Relaxed structures from a DFT study of As on Zn's site in ZnO (P63mc)

They can include metastable forms and reference structures, such as a clean host or a free molecule. Learned potentials proposed many of the starting structures, and made any amorphous part.

A periodic cell (AsO70Zn69, charge +3), relaxed in HSE06:
140
Lattice="0 11.2562 -5.221 8.1234 -8.4421 -5.221 -8.1234 -8.4421 -5.221" pbc="T T T"
O 0.009 -9.379 -13.697
O -0.002 -3.757 -13.693
Zn -3.231 -1.882 -13.073
Zn -0.119 -7.574 -13.018
Zn -1.639 -4.678 -13.027
Zn 1.625 -4.547 -13.011
Zn -0.002 -1.85 -13.036
Zn 3.25 -1.85 -13.036
O 0.02 -13.146 -11.087
O -1.605 -10.31 -11.072
O 1.624 -10.317 -11.07
O -3.231 -7.497 -11.064
O 0.018 -7.495 -11.098
O 3.23 -7.495 -11.098
O -1.612 -4.685 -11.065
O 1.624 -4.702 -11.091
O -3.249 -1.853 -11.081
O 0.004 -1.884 -11.063
O 3.245 -1.884 -11.063
O -1.644 0.926 -11.076
O 1.624 0.92 -11.068
O 4.893 0.926 -11.076
O -5.1 1.069 -10.992
Zn -1.618 -12.181 -10.455
Zn -3.235 -3.753 -10.45
Zn -0.125 -14.937 -10.409
Zn 1.624 -12.183 -10.433
Zn 0.011 -9.376 -10.429
Zn -1.612 -6.555 -10.434
Zn 1.624 -6.561 -10.419
Zn 0.003 -3.749 -10.418
Zn 3.245 -3.749 -10.418
Zn -4.876 -1.08 -10.415
Zn -1.608 -0.948 -10.429
Zn 1.624 -0.945 -10.417
Zn 4.857 -0.947 -10.429
As -6.499 1.877 -10.448
Zn -3.125 1.949 -10.409
Zn 0.015 1.863 -10.447
Zn 3.234 1.863 -10.447
Zn 6.373 1.949 -10.409
O -6.499 1.878 -8.736
O -1.617 -12.197 -8.472
O 1.624 -12.203 -8.459
O 0.004 -9.378 -8.457
O 3.245 -9.378 -8.457
O -1.613 -6.563 -8.46
O 1.624 -6.563 -8.456
O 4.862 -6.563 -8.46
O -6.499 -3.744 -8.482
O -3.25 -3.749 -8.468
O 6.499 -3.749 -8.468
O -4.884 -0.937 -8.476
O -3.255 1.884 -8.47
O -0.004 1.875 -8.462
O 3.253 1.875 -8.462
O 6.504 1.884 -8.47
O -4.872 4.686 -8.472
O -1.635 4.688 -8.469
O 1.624 4.681 -8.462
O 4.883 4.688 -8.469
O -3.244 -9.379 -8.444
O -4.871 -6.565 -8.45
O 0.004 -3.75 -8.445
O 3.245 -3.75 -8.445
O -1.631 -0.935 -8.449
O 1.624 -0.935 -8.429
O 4.88 -0.934 -8.45
Zn -3.228 -7.492 -7.86
Zn -4.875 -4.674 -7.856
Zn 1.624 6.544 -7.869
Zn -1.643 6.56 -7.853
Zn -1.606 -10.326 -7.846
Zn 1.624 -10.322 -7.83
Zn 4.855 -10.326 -7.847
Zn 0.007 -7.506 -7.827
Zn 3.241 -7.506 -7.827
Zn -1.622 -4.687 -7.838
Zn 1.624 -4.692 -7.818
Zn 4.871 -4.687 -7.838
Zn -6.499 -1.896 -7.811
Zn -3.234 -1.893 -7.827
Zn -0.003 -1.877 -7.823
Zn 3.252 -1.877 -7.823
Zn 6.482 -1.893 -7.827
Zn -4.757 0.869 -7.797
Zn -1.601 0.933 -7.823
Zn 1.624 0.948 -7.832
Zn 4.85 0.933 -7.823
Zn -3.236 3.764 -7.806
Zn -0.003 3.751 -7.847
Zn 3.252 3.751 -7.847
O -3.251 -7.505 -5.865
O 6.499 -7.504 -5.865
O -4.895 -4.704 -5.865
O -1.64 -4.688 -5.85
O 4.889 -4.688 -5.85
O -3.27 -1.868 -5.851
O -0.015 3.763 -5.857
O 3.263 3.763 -5.857
O -1.626 6.59 -5.86
O 1.624 6.567 -5.871
O -6.499 -7.763 -5.772
O -0.004 -7.52 -5.846
O 3.252 -7.52 -5.846
O 1.624 -4.7 -5.831
O -0.015 -1.877 -5.821
O 3.264 -1.877 -5.821
O -1.644 0.945 -5.843
O 1.624 0.958 -5.827
O -3.263 3.758 -5.844
O 0.225 9.512 -5.771
Zn 1.624 -0.933 -5.299
Zn -1.593 -6.551 -5.231
Zn 1.624 -6.584 -5.228
Zn 4.842 -6.551 -5.231
Zn -4.75 -6.495 -5.188
Zn -0.006 -3.77 -5.243
Zn 3.254 -3.77 -5.243
Zn -3.257 -3.739 -5.235
Zn -4.886 -0.934 -5.208
Zn -1.65 -0.93 -5.238
Zn 4.899 -0.93 -5.237
Zn -3.263 1.887 -5.213
Zn -0.021 1.891 -5.245
Zn 3.27 1.891 -5.245
Zn -1.639 4.689 -5.23
Zn 1.624 4.655 -5.246
Zn 0.002 7.362 -5.194
O -3.258 -3.755 -3.251
O -0.004 -3.753 -3.225
O 3.252 -3.753 -3.225
O -1.63 -0.937 -3.223
O 1.624 -0.937 -3.246
O -0.004 1.877 -3.229
Zn -0.011 -1.88 -2.801
Zn 3.259 -1.88 -2.801
Zn 1.624 0.951 -2.802
Zn -1.647 0.95 -2.639
Zn 0 3.769 -2.635

A periodic cell (AsO70Zn69, charge +1), relaxed in HSE06:
140
Lattice="0 11.2562 -5.221 8.1234 -8.4421 -5.221 -8.1234 -8.4421 -5.221" pbc="T T T"
O -0.001 -9.352 -13.688
Zn -0.001 -7.482 -13.033
Zn -3.234 -1.883 -13.033
Zn 3.233 -1.883 -13.033
Zn -1.66 -4.712 -12.901
Zn 1.657 -4.711 -12.901
O -0.001 -3.749 -12.852
Zn -0.001 -1.833 -12.898
O 0 -13.362 -11.147
O -1.599 -10.362 -11.073
O 1.598 -10.362 -11.073
O -3.238 -7.535 -11.064
O -0.001 -7.519 -11.055
O 3.237 -7.536 -11.064
O -3.261 -1.86 -11.054
O 3.259 -1.86 -11.055
O -4.902 0.977 -11.079
O -1.644 0.958 -11.052
O 1.642 0.958 -11.052
O 4.901 0.977 -11.079
O -1.721 -4.747 -10.918
O 1.72 -4.747 -10.919
O -0.001 -1.762 -10.916
Zn -0.001 -3.751 -10.588
As -0.002 -15.014 -10.381
Zn -1.653 -12.19 -10.414
Zn 1.651 -12.19 -10.414
Zn -0.001 -9.385 -10.425
Zn -1.628 -6.607 -10.377
Zn 1.626 -6.607 -10.377
Zn -3.286 -3.73 -10.388
Zn 3.285 -3.73 -10.388
Zn -4.883 -0.917 -10.447
Zn -1.658 -0.909 -10.379
Zn 1.656 -0.909 -10.379
Zn 4.882 -0.917 -10.447
Zn -6.515 1.848 -10.43
Zn 6.514 1.848 -10.43
Zn -3.261 1.881 -10.427
Zn -0.001 1.861 -10.419
Zn 3.259 1.881 -10.427
O -1.597 -12.21 -8.458
O 1.595 -12.21 -8.458
O -3.242 -9.395 -8.453
O 3.24 -9.395 -8.453
O -4.871 -6.567 -8.462
O 4.869 -6.567 -8.463
O -0.001 -3.756 -8.51
O -6.503 -3.743 -8.468
O 6.501 -3.743 -8.469
O -4.893 -0.923 -8.462
O 4.891 -0.923 -8.462
O -6.507 1.912 -8.471
O 6.505 1.912 -8.471
O -4.911 4.679 -8.46
O -1.64 4.693 -8.471
O 1.639 4.693 -8.471
O 4.909 4.679 -8.46
O -0.001 -9.397 -8.446
O -1.627 -6.596 -8.399
O 1.625 -6.596 -8.399
O -3.275 -3.74 -8.41
O 3.273 -3.741 -8.41
O -1.651 -0.927 -8.402
O 1.649 -0.927 -8.402
O -3.268 1.884 -8.447
O -0.001 1.876 -8.432
O 3.266 1.884 -8.447
Zn -4.87 -10.331 -7.853
Zn 4.869 -10.331 -7.853
Zn -1.611 -4.682 -7.874
Zn 1.609 -4.682 -7.874
Zn -0.001 -1.897 -7.878
Zn -0.001 3.771 -7.864
Zn -1.63 6.568 -7.851
Zn 1.628 6.568 -7.851
Zn -1.623 -10.326 -7.811
Zn 1.621 -10.326 -7.811
Zn -3.258 -7.521 -7.825
Zn -0.001 -7.526 -7.794
Zn 3.256 -7.521 -7.825
Zn -4.884 -4.693 -7.836
Zn 4.883 -4.693 -7.837
Zn -6.51 -1.865 -7.844
Zn -3.274 -1.866 -7.811
Zn 3.273 -1.866 -7.811
Zn 6.508 -1.865 -7.844
Zn -4.889 0.944 -7.824
Zn -1.639 0.949 -7.823
Zn 1.638 0.949 -7.823
Zn 4.887 0.944 -7.824
Zn -3.257 3.761 -7.831
Zn 3.256 3.761 -7.831
O -6.698 -7.392 -5.935
O 6.697 -7.394 -5.937
O -1.633 -4.7 -5.865
O 1.632 -4.7 -5.865
O -0.001 -1.89 -5.867
O -0.001 3.779 -5.869
O -1.624 6.589 -5.86
O 1.622 6.589 -5.86
O -0.001 9.405 -5.869
O -3.303 -7.501 -5.836
O -0.001 -7.517 -5.812
O 3.302 -7.501 -5.836
O -4.906 -4.706 -5.845
O 4.904 -4.706 -5.845
O -3.272 -1.892 -5.827
O 3.27 -1.892 -5.827
O -1.645 0.935 -5.835
O 1.644 0.935 -5.835
O -3.239 3.76 -5.849
O 3.237 3.76 -5.849
Zn -0.001 -3.768 -5.251
Zn -1.626 -0.961 -5.263
Zn 1.624 -0.96 -5.262
Zn -0.001 1.886 -5.326
Zn -1.636 -6.569 -5.24
Zn 1.634 -6.568 -5.24
Zn -4.865 -6.543 -5.195
Zn 4.864 -6.543 -5.195
Zn -3.245 -3.769 -5.234
Zn 3.244 -3.769 -5.234
Zn -4.892 -0.958 -5.215
Zn 4.89 -0.958 -5.216
Zn -3.279 1.883 -5.244
Zn 3.277 1.883 -5.243
Zn -1.627 4.711 -5.25
Zn 1.626 4.711 -5.249
Zn -0.001 7.512 -5.233
O -0.001 -3.759 -3.255
O -1.627 -0.951 -3.254
O 1.625 -0.951 -3.254
O -0.001 1.878 -3.333
O -3.271 -3.766 -3.242
O 3.27 -3.766 -3.242
Zn -1.616 0.934 -2.78
Zn 1.614 0.935 -2.778
Zn -0.001 3.742 -2.762
Zn -0.001 -1.89 -2.645

A periodic cell (AsO70Zn69, charge +3), relaxed in DD-r2SCAN (23.1% exact exchange):
140
Lattice="0 11.1744 -5.1763 8.0644 -8.3808 -5.1763 -8.0644 -8.3808 -5.1763" pbc="T T T"
O 0.011 -9.306 -13.587
O 0.002 -3.735 -13.582
Zn -3.204 -1.871 -12.967
Zn -0.108 -7.514 -12.908
Zn -1.624 -4.647 -12.921
Zn 1.612 -4.526 -12.899
Zn 0.001 -1.844 -12.929
Zn 3.224 -1.844 -12.929
O 0.023 -13.049 -10.998
O -1.591 -10.233 -10.98
O 1.612 -10.239 -10.981
O -3.205 -7.442 -10.968
O 0.021 -7.438 -11.001
O 3.204 -7.438 -11.001
O -1.597 -4.651 -10.973
O 1.613 -4.672 -10.993
O 0.006 -1.874 -10.97
O 3.219 -1.874 -10.97
O -3.222 -1.838 -10.99
O -1.632 0.914 -10.983
O 1.612 0.909 -10.972
O 4.857 0.915 -10.983
O -5.061 1.061 -10.903
Zn -1.602 -12.093 -10.372
Zn -3.209 -3.724 -10.367
Zn 0.013 1.845 -10.358
Zn 3.212 1.845 -10.358
As -6.452 1.864 -10.364
Zn -0.114 -14.83 -10.331
Zn 1.612 -12.09 -10.349
Zn 0.013 -9.306 -10.342
Zn -1.598 -6.506 -10.346
Zn 1.612 -6.513 -10.321
Zn 0.005 -3.724 -10.327
Zn 3.22 -3.724 -10.327
Zn -4.837 -1.063 -10.338
Zn -1.592 -0.944 -10.341
Zn 1.612 -0.942 -10.326
Zn 4.817 -0.944 -10.341
Zn -3.108 1.926 -10.329
Zn 6.333 1.927 -10.329
O -6.452 1.864 -8.662
O -1.601 -12.112 -8.404
O 1.612 -12.116 -8.39
O -3.218 -9.312 -8.369
O 0.006 -9.31 -8.385
O 3.219 -9.31 -8.385
O -4.834 -6.516 -8.377
O -1.599 -6.514 -8.387
O 1.612 -6.514 -8.375
O 4.824 -6.514 -8.387
O -6.452 -3.714 -8.416
O -3.226 -3.719 -8.399
O 0.005 -3.721 -8.368
O 3.22 -3.721 -8.368
O 6.451 -3.719 -8.399
O -4.85 -0.925 -8.411
O -1.619 -0.928 -8.376
O 1.612 -0.929 -8.352
O 4.844 -0.927 -8.377
O -3.237 1.869 -8.402
O -0.006 1.858 -8.388
O 3.231 1.858 -8.388
O 6.462 1.869 -8.402
O -4.842 4.646 -8.406
O 1.612 4.643 -8.389
O -1.626 4.651 -8.399
O 4.85 4.651 -8.399
Zn -1.591 -10.255 -7.783
Zn 1.612 -10.251 -7.763
Zn 4.816 -10.255 -7.783
Zn 0.007 -7.453 -7.758
Zn 3.218 -7.453 -7.758
Zn -3.203 -7.437 -7.797
Zn -1.612 -4.651 -7.772
Zn 4.837 -4.651 -7.772
Zn -4.84 -4.636 -7.797
Zn -6.452 -1.879 -7.753
Zn -3.215 -1.875 -7.765
Zn -0.004 -1.862 -7.751
Zn 3.229 -1.862 -7.751
Zn 6.44 -1.875 -7.766
Zn -1.596 0.927 -7.758
Zn 1.612 0.941 -7.762
Zn 4.82 0.927 -7.758
Zn -0.006 3.722 -7.784
Zn 3.23 3.722 -7.784
Zn -1.636 6.51 -7.791
Zn 1.612 6.494 -7.808
Zn 1.612 -4.656 -7.746
Zn -4.732 0.868 -7.731
Zn -3.216 3.734 -7.745
O -3.233 -7.454 -5.817
O -0.006 -7.468 -5.793
O 3.231 -7.468 -5.793
O 6.457 -7.454 -5.818
O -4.863 -4.669 -5.822
O -1.631 -4.655 -5.8
O 1.613 -4.667 -5.775
O 4.856 -4.655 -5.8
O -3.249 -1.853 -5.804
O -0.015 -1.863 -5.764
O 3.241 -1.863 -5.764
O -1.635 0.939 -5.792
O 1.612 0.951 -5.772
O -3.242 3.73 -5.796
O -0.016 3.737 -5.809
O 3.241 3.737 -5.809
O -1.618 6.543 -5.814
O 1.612 6.526 -5.825
O -6.452 -7.705 -5.728
O 0.221 9.441 -5.727
Zn -1.588 -6.508 -5.191
Zn 1.612 -6.54 -5.185
Zn 4.813 -6.507 -5.191
Zn -4.726 -6.449 -5.155
Zn -3.238 -3.712 -5.196
Zn -0.009 -3.744 -5.197
Zn 3.234 -3.744 -5.197
Zn -4.852 -0.925 -5.166
Zn -1.641 -0.923 -5.192
Zn 1.612 -0.926 -5.246
Zn 4.866 -0.923 -5.192
Zn -3.242 1.875 -5.17
Zn -0.023 1.879 -5.202
Zn 3.248 1.879 -5.202
Zn 1.612 4.627 -5.211
Zn -1.63 4.658 -5.191
Zn -0.003 7.318 -5.162
O -3.239 -3.731 -3.228
O -0.006 -3.728 -3.194
O 3.231 -3.728 -3.194
O -1.622 -0.931 -3.194
O 1.612 -0.93 -3.208
O -0.005 1.864 -3.201
Zn -0.014 -1.868 -2.772
Zn 3.239 -1.868 -2.772
Zn 1.612 0.947 -2.774
Zn -1.637 0.944 -2.621
Zn 0 3.744 -2.621

A periodic cell (AsO70Zn69, charge +1), relaxed in DD-r2SCAN (23.1% exact exchange):
140
Lattice="0 11.1744 -5.1763 8.0644 -8.3808 -5.1763 -8.0644 -8.3808 -5.1763" pbc="T T T"
O -0.001 -9.279 -13.58
Zn -0.001 -7.423 -12.933
Zn -3.206 -1.872 -12.931
Zn 3.205 -1.872 -12.931
Zn -1.648 -4.679 -12.785
Zn 1.646 -4.678 -12.786
Zn -0.001 -1.818 -12.782
O -0.001 -3.722 -12.707
O 0 -13.27 -11.061
O -1.584 -10.288 -10.987
O 1.583 -10.288 -10.987
O -3.213 -7.483 -10.976
O -0.001 -7.464 -10.97
O 3.212 -7.483 -10.976
O -3.238 -1.845 -10.967
O 3.237 -1.845 -10.967
O -4.867 0.973 -10.993
O -1.632 0.951 -10.962
O 1.631 0.951 -10.962
O 4.865 0.973 -10.993
O -1.717 -4.717 -10.816
O 1.716 -4.717 -10.817
O -0.001 -1.741 -10.813
Zn -0.001 -3.724 -10.502
Zn -4.849 -0.906 -10.369
Zn 4.847 -0.906 -10.369
Zn -6.466 1.845 -10.355
Zn 6.465 1.845 -10.355
As -0.002 -14.905 -10.296
Zn -1.631 -12.104 -10.337
Zn 1.629 -12.104 -10.337
Zn -0.001 -9.316 -10.345
Zn -1.615 -6.565 -10.29
Zn 1.613 -6.564 -10.29
Zn -3.267 -3.698 -10.302
Zn 3.266 -3.698 -10.303
Zn -1.651 -0.9 -10.291
Zn 1.649 -0.9 -10.291
Zn -0.001 1.844 -10.333
Zn -3.237 1.867 -10.345
Zn 3.236 1.867 -10.345
O -1.58 -12.125 -8.394
O 1.579 -12.125 -8.394
O -3.216 -9.329 -8.387
O -0.001 -9.331 -8.38
O 3.214 -9.329 -8.387
O -4.834 -6.519 -8.396
O 4.832 -6.519 -8.396
O -6.456 -3.714 -8.403
O 0 -3.729 -8.445
O 6.454 -3.714 -8.403
O -4.858 -0.914 -8.398
O 4.857 -0.914 -8.398
O -6.46 1.904 -8.409
O -3.246 1.872 -8.379
O -0.001 1.862 -8.36
O 3.244 1.872 -8.379
O 6.459 1.904 -8.409
O -4.881 4.643 -8.395
O 4.88 4.643 -8.395
O -1.63 4.658 -8.406
O 1.629 4.658 -8.406
O -1.614 -6.552 -8.327
O 1.613 -6.552 -8.328
O -3.253 -3.711 -8.339
O 3.252 -3.711 -8.339
O -1.641 -0.919 -8.329
O 1.64 -0.918 -8.329
Zn -4.833 -10.259 -7.798
Zn -1.609 -10.255 -7.751
Zn 1.608 -10.255 -7.751
Zn 4.832 -10.259 -7.798
Zn -3.235 -7.47 -7.765
Zn 3.233 -7.47 -7.765
Zn -4.851 -4.659 -7.776
Zn 4.85 -4.659 -7.776
Zn -1.6 -4.648 -7.819
Zn 1.599 -4.649 -7.819
Zn -0.001 -1.882 -7.821
Zn -6.464 -1.848 -7.788
Zn 6.462 -1.848 -7.788
Zn -4.857 0.941 -7.765
Zn -1.629 0.945 -7.759
Zn 1.628 0.945 -7.759
Zn 4.856 0.94 -7.765
Zn -3.237 3.736 -7.773
Zn -0.001 3.747 -7.807
Zn 3.236 3.736 -7.773
Zn -1.619 6.52 -7.795
Zn 1.617 6.52 -7.795
Zn 0 -7.476 -7.729
Zn 3.253 -1.85 -7.748
Zn -3.254 -1.85 -7.748
O -6.654 -7.336 -5.896
O 6.652 -7.337 -5.897
O -0.001 -7.466 -5.762
O -3.283 -7.448 -5.792
O 3.281 -7.448 -5.792
O -4.876 -4.675 -5.8
O -1.623 -4.667 -5.824
O 1.621 -4.667 -5.823
O 4.875 -4.675 -5.8
O -3.251 -1.88 -5.78
O -0.001 -1.878 -5.825
O 3.25 -1.88 -5.78
O -1.636 0.928 -5.786
O 1.635 0.928 -5.786
O -3.214 3.734 -5.806
O 3.213 3.734 -5.806
O -0.001 3.754 -5.826
O -1.611 6.545 -5.819
O 1.61 6.544 -5.819
O -0.001 9.343 -5.828
Zn 0 1.874 -5.292
Zn -4.839 -6.502 -5.162
Zn -1.626 -6.523 -5.206
Zn 1.625 -6.523 -5.205
Zn 4.837 -6.502 -5.162
Zn -3.226 -3.747 -5.2
Zn -0.001 -3.744 -5.219
Zn 3.225 -3.747 -5.2
Zn -4.86 -0.954 -5.179
Zn -1.615 -0.956 -5.228
Zn 1.614 -0.956 -5.227
Zn 4.859 -0.954 -5.179
Zn -3.259 1.871 -5.207
Zn 3.258 1.871 -5.206
Zn -1.615 4.68 -5.214
Zn 1.614 4.68 -5.214
Zn -0.001 7.464 -5.2
O -0.001 1.865 -3.312
O -3.251 -3.742 -3.223
O -0.001 -3.734 -3.236
O 3.249 -3.742 -3.222
O -1.616 -0.946 -3.234
O 1.615 -0.946 -3.233
Zn -1.604 0.927 -2.77
Zn 1.603 0.927 -2.768
Zn -0.001 3.716 -2.749
Zn -0.001 -1.879 -2.634

A periodic cell (AsO70Zn69, charge +3), relaxed in r2SCAN:
140
Lattice="0 11.2083 -5.2113 8.0889 -8.4062 -5.2113 -8.0889 -8.4062 -5.2113" pbc="T T T"
O 0.01 -9.335 -13.68
O 0 -3.746 -13.675
Zn -3.213 -1.877 -13.052
Zn -0.11 -7.537 -12.992
Zn -1.63 -4.66 -13.006
Zn 1.618 -4.539 -12.984
Zn 0.001 -1.85 -13.013
Zn 3.234 -1.85 -13.014
O 0.023 -13.088 -11.076
O -1.597 -10.265 -11.056
O 1.617 -10.27 -11.058
O 0.02 -7.461 -11.077
O 3.215 -7.461 -11.077
O 1.618 -4.685 -11.069
O -3.23 -1.844 -11.068
O -1.635 0.916 -11.061
O 1.617 0.912 -11.05
O 4.87 0.916 -11.062
O -3.216 -7.465 -11.045
O -1.603 -4.664 -11.049
O 0.007 -1.88 -11.048
O 3.228 -1.88 -11.048
O -5.063 1.057 -10.983
Zn -0.116 -14.873 -10.397
Zn -1.607 -12.13 -10.44
Zn 1.617 -12.126 -10.415
Zn 0.012 -9.334 -10.409
Zn -1.604 -6.526 -10.414
Zn 1.617 -6.533 -10.391
Zn -3.22 -3.735 -10.433
Zn 0.005 -3.735 -10.394
Zn 3.229 -3.735 -10.394
Zn -4.85 -1.069 -10.403
Zn -1.596 -0.948 -10.407
Zn 1.617 -0.944 -10.394
Zn 4.831 -0.947 -10.408
As -6.471 1.869 -10.434
Zn -3.115 1.931 -10.395
Zn 0.013 1.851 -10.425
Zn 3.221 1.851 -10.426
Zn 6.349 1.932 -10.395
O -6.471 1.869 -8.712
O -1.606 -12.149 -8.464
O -6.472 -3.725 -8.476
O -3.235 -3.73 -8.459
O 6.47 -3.73 -8.459
O -4.865 -0.929 -8.468
O -3.245 1.875 -8.46
O 6.479 1.875 -8.46
O -4.854 4.661 -8.464
O -1.629 4.665 -8.459
O 1.617 4.657 -8.45
O 4.864 4.665 -8.459
O 1.617 -12.153 -8.45
O -3.226 -9.34 -8.429
O 0.006 -9.338 -8.445
O 3.228 -9.338 -8.445
O -4.848 -6.535 -8.437
O -1.603 -6.533 -8.447
O 1.617 -6.533 -8.437
O 4.838 -6.533 -8.448
O 0.005 -3.732 -8.429
O 3.23 -3.731 -8.429
O -1.624 -0.93 -8.436
O 1.617 -0.932 -8.415
O 4.858 -0.93 -8.437
O -0.005 1.864 -8.449
O 3.24 1.864 -8.449
Zn -4.839 -10.281 -7.994
Zn 1.617 6.513 -7.857
Zn -1.595 -10.287 -7.833
Zn 1.617 -10.282 -7.814
Zn 4.829 -10.287 -7.834
Zn -3.212 -7.459 -7.846
Zn 0.007 -7.475 -7.809
Zn 3.227 -7.475 -7.81
Zn -1.616 -4.664 -7.822
Zn 1.617 -4.67 -7.797
Zn 4.851 -4.664 -7.822
Zn -4.855 -4.649 -7.847
Zn -6.472 -1.885 -7.802
Zn -3.224 -1.88 -7.814
Zn -0.003 -1.867 -7.801
Zn 3.238 -1.867 -7.801
Zn 6.458 -1.88 -7.814
Zn -4.745 0.87 -7.781
Zn -1.599 0.93 -7.806
Zn 1.617 0.944 -7.812
Zn 4.834 0.93 -7.806
Zn -3.225 3.746 -7.795
Zn -0.005 3.733 -7.833
Zn 3.24 3.733 -7.833
Zn -1.641 6.529 -7.841
O -3.242 -7.477 -5.861
O 6.476 -7.476 -5.861
O -4.878 -4.682 -5.865
O -0.016 3.749 -5.851
O 3.25 3.748 -5.851
O 1.617 6.546 -5.868
O -1.625 6.563 -5.857
O -6.471 -7.714 -5.774
O -0.005 -7.492 -5.837
O 3.24 -7.491 -5.837
O -1.636 -4.669 -5.843
O 1.617 -4.681 -5.818
O 4.87 -4.669 -5.843
O -3.258 -1.859 -5.845
O -0.015 -1.869 -5.808
O 3.25 -1.869 -5.808
O -1.638 0.941 -5.833
O 1.617 0.954 -5.817
O -3.251 3.742 -5.838
O 0.21 9.463 -5.773
Zn 1.617 -0.929 -5.275
Zn 1.617 -6.56 -5.218
Zn -4.74 -6.468 -5.186
Zn -1.593 -6.528 -5.223
Zn 4.827 -6.527 -5.223
Zn -0.008 -3.756 -5.229
Zn 3.243 -3.755 -5.228
Zn -3.248 -3.725 -5.229
Zn -4.866 -0.928 -5.198
Zn -1.644 -0.927 -5.224
Zn 4.879 -0.927 -5.223
Zn -3.25 1.881 -5.203
Zn -0.022 1.884 -5.233
Zn 3.256 1.884 -5.232
Zn 1.617 4.641 -5.242
Zn -1.634 4.673 -5.223
Zn -0.004 7.338 -5.193
O -3.249 -3.742 -3.253
O -0.006 -3.741 -3.22
O 3.24 -3.741 -3.219
O -1.629 -0.933 -3.218
O 1.617 -0.933 -3.232
O -0.007 1.871 -3.226
Zn -0.016 -1.875 -2.783
Zn 1.617 0.952 -2.784
Zn -1.643 0.947 -2.636
Zn 0 3.757 -2.636

A periodic cell (AsO70Zn69, charge +1), relaxed in r2SCAN:
140
Lattice="0 11.2083 -5.2113 8.0889 -8.4062 -5.2113 -8.0889 -8.4062 -5.2113" pbc="T T T"
O -0.001 -9.308 -13.674
Zn -0.001 -7.447 -13.018
Zn -3.218 -1.876 -13.016
Zn 3.217 -1.876 -13.016
Zn -1.658 -4.695 -12.878
Zn 1.655 -4.694 -12.879
Zn -0.001 -1.819 -12.876
O -0.002 -3.734 -12.83
O 0 -13.291 -11.135
O -1.59 -10.316 -11.065
O 1.589 -10.316 -11.065
O -3.223 -7.505 -11.053
O 3.222 -7.505 -11.053
O -4.879 0.974 -11.07
O 4.877 0.975 -11.07
O -0.001 -7.485 -11.048
O -3.247 -1.851 -11.045
O 3.246 -1.851 -11.045
O -1.636 0.952 -11.041
O 1.635 0.952 -11.041
O -1.715 -4.727 -10.901
O 1.715 -4.727 -10.903
O -0.001 -1.753 -10.899
Zn -0.001 -3.735 -10.567
As -0.002 -14.95 -10.353
Zn -1.637 -12.138 -10.405
Zn 1.635 -12.139 -10.404
Zn -0.001 -9.343 -10.412
Zn -1.619 -6.583 -10.36
Zn 1.618 -6.582 -10.361
Zn -3.275 -3.709 -10.372
Zn 3.274 -3.709 -10.372
Zn -4.863 -0.91 -10.435
Zn -1.654 -0.904 -10.361
Zn 1.653 -0.904 -10.361
Zn 4.861 -0.909 -10.435
Zn -6.483 1.849 -10.421
Zn -0.001 1.85 -10.402
Zn 6.482 1.849 -10.421
Zn -3.245 1.872 -10.411
Zn 3.244 1.872 -10.411
O -1.588 -12.16 -8.453
O 1.586 -12.16 -8.453
O -4.847 -6.538 -8.455
O 4.846 -6.538 -8.456
O -6.473 -3.724 -8.461
O 0 -3.74 -8.508
O 6.472 -3.724 -8.462
O -4.871 -0.918 -8.457
O 4.87 -0.917 -8.457
O -6.478 1.907 -8.467
O 6.477 1.907 -8.467
O -4.891 4.658 -8.453
O -1.634 4.672 -8.465
O 1.632 4.672 -8.465
O 4.89 4.657 -8.453
O -3.226 -9.356 -8.447
O -0.001 -9.358 -8.441
O 3.224 -9.356 -8.447
O -1.618 -6.569 -8.39
O 1.617 -6.569 -8.39
O -3.26 -3.723 -8.4
O 3.258 -3.723 -8.401
O -1.644 -0.923 -8.392
O 1.643 -0.922 -8.392
O -3.254 1.877 -8.439
O -0.001 1.868 -8.422
O 3.253 1.877 -8.439
Zn -1.603 -4.661 -7.865
Zn 1.602 -4.662 -7.865
Zn 0 -1.889 -7.867
Zn -0.001 3.757 -7.854
Zn -4.847 -10.291 -7.846
Zn -1.615 -10.284 -7.801
Zn 1.613 -10.284 -7.801
Zn 4.846 -10.291 -7.846
Zn -3.243 -7.492 -7.815
Zn 0 -7.497 -7.781
Zn 3.242 -7.492 -7.815
Zn -4.864 -4.672 -7.825
Zn 4.862 -4.673 -7.826
Zn -6.482 -1.853 -7.837
Zn -3.262 -1.856 -7.798
Zn 3.261 -1.856 -7.798
Zn 6.481 -1.853 -7.837
Zn -4.87 0.942 -7.815
Zn -1.632 0.947 -7.809
Zn 1.631 0.947 -7.809
Zn 4.868 0.942 -7.814
Zn -3.244 3.747 -7.822
Zn 3.243 3.747 -7.821
Zn -1.623 6.54 -7.842
Zn 1.622 6.54 -7.842
O -6.658 -7.367 -5.933
O 6.657 -7.369 -5.935
O -1.627 -4.681 -5.865
O 1.625 -4.681 -5.865
O -0.001 -1.884 -5.866
O 0 3.764 -5.867
O -1.616 6.564 -5.86
O 1.615 6.563 -5.86
O -0.001 9.371 -5.869
O -3.288 -7.471 -5.835
O -0.001 -7.488 -5.807
O 3.287 -7.471 -5.835
O -4.889 -4.689 -5.843
O 4.888 -4.689 -5.843
O -3.259 -1.886 -5.823
O 3.258 -1.886 -5.823
O -1.639 0.93 -5.829
O 1.639 0.93 -5.828
O -3.224 3.745 -5.847
O 3.224 3.745 -5.846
Zn -1.62 -0.959 -5.257
Zn 1.618 -0.958 -5.256
Zn -0.001 1.879 -5.318
Zn -4.85 -6.523 -5.194
Zn -1.63 -6.542 -5.236
Zn 1.629 -6.542 -5.236
Zn 4.849 -6.523 -5.194
Zn -3.236 -3.758 -5.231
Zn -0.001 -3.755 -5.247
Zn 3.234 -3.758 -5.231
Zn -4.874 -0.957 -5.211
Zn 4.872 -0.957 -5.212
Zn -3.268 1.875 -5.238
Zn 3.266 1.876 -5.237
Zn -1.62 4.694 -5.244
Zn 1.618 4.693 -5.244
Zn -0.001 7.486 -5.231
O -0.001 -3.746 -3.259
O -1.621 -0.95 -3.256
O 1.62 -0.95 -3.256
O -0.001 1.871 -3.329
O -3.259 -3.753 -3.247
O 3.258 -3.753 -3.247
Zn -1.612 0.928 -2.779
Zn 1.61 0.929 -2.777
Zn -0.001 3.73 -2.76
Zn -0.001 -1.885 -2.645
